Relaxed structures from a DFT study of CH2C adsorbed on Si-terminated Mo5Si3(110)

They can include metastable forms and reference structures, such as a clean host or a free molecule. Learned potentials proposed many of the starting structures, and made any amorphous part.

A slab (C2H2Mo30Si24), relaxed in rev-vdW-DF2 with the first 21 atoms held:
58
Lattice="10.0396 0 0 -0.743 10.012 0 0 0 22.5" pbc="T T F"
Si 9.141 0.834 6
Si 7.344 2.503 6
Si 5.547 4.172 6
Si 3.75 5.84 6
Si 1.953 7.509 6
Si 0.156 9.178 6
Mo 6.842 0.161 7.01
Mo 1.4 1.508 7.01
Mo 3.248 3.498 7.01
Mo 7.846 4.845 7.01
Mo -0.346 6.835 7.01
Mo 4.251 8.183 7.01
Si 4.121 0.834 7.129
Si 0.527 4.172 7.129
Si 6.973 7.509 7.129
Mo 8.93 2.409 8.058
Mo 5.758 2.597 8.058
Mo 5.335 5.746 8.058
Mo 2.164 5.935 8.058
Mo 1.741 9.083 8.058
Mo 8.61 9.272 8.058
Mo 4.995 0.028 9.438
Si 0.788 0.832 9.378
Si 7.465 0.832 9.373
Si 3.863 4.163 9.393
Si 7.215 4.178 9.373
Mo -0.37 5.003 9.421
Mo 7.85 6.7 9.422
Si 0.274 7.513 9.38
Si 3.623 7.513 9.377
Mo 6.082 8.332 9.427
Mo 3.229 1.669 9.457
Mo 1.392 3.367 9.494
Mo 8.947 2.437 10.704
Mo 5.742 2.603 10.73
Mo 5.347 5.75 10.706
Mo 2.138 5.909 10.719
Mo 1.747 9.097 10.725
Mo 8.601 9.272 10.713
Mo 6.823 0.159 11.724
Mo 7.851 4.867 11.724
Mo -0.357 6.849 11.74
Mo 4.258 8.219 11.726
Si 4.104 0.857 11.837
Mo 1.358 1.501 11.804
Si 6.973 7.517 11.828
Mo 3.317 3.549 11.867
Si 0.442 4.246 11.937
Si 9.1 0.829 12.739
Si 7.367 2.501 12.729
Si 3.788 5.915 12.721
Si 1.951 7.5 12.733
Si 5.609 4.193 12.798
Si 0.146 9.17 12.78
C 1.482 3.132 13.086
C 2.35 3.526 14.096
H 2.249 4.502 14.589
H 2.93 2.783 14.656

A slab (C2H2Mo30Si24), relaxed in rev-vdW-DF2 with the first 21 atoms held:
58
Lattice="10.0396 0 0 -0.743 10.012 0 0 0 22.5" pbc="T T F"
Si 9.141 0.834 6
Si 7.344 2.503 6
Si 5.547 4.172 6
Si 3.75 5.84 6
Si 1.953 7.509 6
Si 0.156 9.178 6
Mo 6.842 0.161 7.01
Mo 1.4 1.508 7.01
Mo 3.248 3.498 7.01
Mo 7.846 4.845 7.01
Mo -0.346 6.835 7.01
Mo 4.251 8.183 7.01
Si 4.121 0.834 7.129
Si 0.527 4.172 7.129
Si 6.973 7.509 7.129
Mo 8.93 2.409 8.058
Mo 5.758 2.597 8.058
Mo 5.335 5.746 8.058
Mo 2.164 5.935 8.058
Mo 1.741 9.083 8.058
Mo 8.61 9.272 8.058
Mo 5.002 0.016 9.423
Si 0.772 0.831 9.393
Si 7.486 0.83 9.392
Mo 3.235 1.656 9.417
Mo 1.412 3.348 9.417
Si 3.875 4.173 9.384
Si 7.223 4.163 9.384
Mo -0.355 4.989 9.423
Mo 7.848 6.685 9.428
Si 0.274 7.527 9.392
Si 3.617 7.511 9.383
Mo 6.086 8.321 9.427
Mo 5.744 2.577 10.739
Mo 5.353 5.765 10.745
Mo 2.145 5.918 10.739
Mo 8.948 2.436 10.763
Mo 1.768 9.104 10.763
Mo 8.591 9.252 10.777
Mo 6.762 0.128 11.729
Mo 3.25 3.5 11.746
Mo 7.86 4.859 11.737
Mo -0.372 6.753 11.729
Mo 4.265 8.198 11.737
Si 4.105 0.846 11.812
Mo 1.425 1.534 11.808
Si 0.54 4.156 11.812
Si 6.974 7.511 11.837
Si 9.042 0.816 12.759
Si 7.328 2.498 12.772
Si 5.543 4.176 12.774
Si 3.754 5.837 12.774
Si 1.949 7.493 12.772
Si 0.144 9.077 12.759
C 0.584 0.629 13.725
C 1.493 1.607 14.185
H 2.464 1.299 14.584
H 1.114 2.553 14.584

A slab (C2H2Mo30Si24), relaxed in rev-vdW-DF2 with the first 21 atoms held:
58
Lattice="10.0396 0 0 -0.743 10.012 0 0 0 22.5" pbc="T T F"
Si 9.141 0.834 6
Si 7.344 2.503 6
Si 5.547 4.172 6
Si 3.75 5.84 6
Si 1.953 7.509 6
Si 0.156 9.178 6
Mo 6.842 0.161 7.01
Mo 1.4 1.508 7.01
Mo 3.248 3.498 7.01
Mo 7.846 4.845 7.01
Mo -0.346 6.835 7.01
Mo 4.251 8.183 7.01
Si 4.121 0.834 7.129
Si 0.527 4.172 7.129
Si 6.973 7.509 7.129
Mo 8.93 2.409 8.058
Mo 5.758 2.597 8.058
Mo 5.335 5.746 8.058
Mo 2.164 5.935 8.058
Mo 1.741 9.083 8.058
Mo 8.61 9.272 8.058
Mo 5.011 0.016 9.404
Si 0.784 0.844 9.38
Si 7.467 0.842 9.381
Si 3.863 4.16 9.397
Si 7.221 4.166 9.378
Mo -0.357 5 9.402
Mo 7.855 6.692 9.425
Si 0.286 7.509 9.381
Si 3.619 7.51 9.378
Mo 6.091 8.33 9.425
Mo 3.236 1.658 9.479
Mo 1.413 3.352 9.479
Mo 8.941 2.415 10.745
Mo 5.343 5.754 10.701
Mo 1.747 9.095 10.747
Mo 8.615 9.278 10.705
Mo 5.728 2.608 10.764
Mo 2.175 5.907 10.764
Mo 6.852 0.155 11.73
Mo 7.853 4.867 11.72
Mo -0.353 6.847 11.731
Mo 4.272 8.194 11.72
Si 4.21 0.749 11.773
Si 0.43 4.256 11.772
Si 6.98 7.518 11.836
Mo 1.394 1.508 11.899
Mo 3.306 3.568 11.939
Si 9.108 0.815 12.776
Si 7.349 2.501 12.76
Si 5.626 4.231 12.795
Si 3.807 5.926 12.789
Si 1.95 7.512 12.762
Si 0.139 9.147 12.778
C 2.17 2.417 13.393
C 2.862 3.208 14.273
H 3.724 2.804 14.816
H 2.37 4.062 14.753

A slab (C2H2Mo30Si24), relaxed in rev-vdW-DF2 with the first 21 atoms held:
58
Lattice="10.0396 0 0 -0.743 10.012 0 0 0 22.5" pbc="T T F"
Si 9.141 0.834 6
Si 7.344 2.503 6
Si 5.547 4.172 6
Si 3.75 5.84 6
Si 1.953 7.509 6
Si 0.156 9.178 6
Mo 6.842 0.161 7.01
Mo 1.4 1.508 7.01
Mo 3.248 3.498 7.01
Mo 7.846 4.845 7.01
Mo -0.346 6.835 7.01
Mo 4.251 8.183 7.01
Si 4.121 0.834 7.129
Si 0.527 4.172 7.129
Si 6.973 7.509 7.129
Mo 8.93 2.409 8.058
Mo 5.758 2.597 8.058
Mo 5.335 5.746 8.058
Mo 2.164 5.935 8.058
Mo 1.741 9.083 8.058
Mo 8.61 9.272 8.058
Mo 5.002 0.017 9.426
Si 0.773 0.829 9.383
Si 7.469 0.84 9.383
Mo 3.241 1.652 9.426
Mo 1.412 3.35 9.409
Si 3.879 4.173 9.383
Si 7.229 4.181 9.403
Mo -0.36 4.995 9.44
Mo 7.859 6.685 9.44
Si 0.27 7.5 9.404
Si 3.621 7.508 9.383
Mo 6.087 8.331 9.409
Mo 8.94 2.44 10.747
Mo 5.758 2.597 10.719
Mo 5.366 5.758 10.746
Mo 2.133 5.922 10.746
Mo 1.742 9.084 10.719
Mo 8.599 9.241 10.746
Mo 6.836 0.171 11.738
Mo 1.407 1.497 11.737
Mo 3.259 3.492 11.738
Mo 4.241 8.188 11.738
Si 4.121 0.834 11.834
Si 0.608 4.096 11.782
Si 6.892 7.584 11.782
Mo 7.846 4.845 11.884
Mo -0.346 6.836 11.884
Si 9.141 0.835 12.759
Si 7.342 2.483 12.774
Si 5.528 4.168 12.774
Si 3.75 5.84 12.759
Si 1.972 7.511 12.774
Si 0.157 9.197 12.774
C 8.773 5.836 13.476
C 8.775 5.83 14.822
H 8.145 5.14 15.397
H 9.405 6.513 15.404
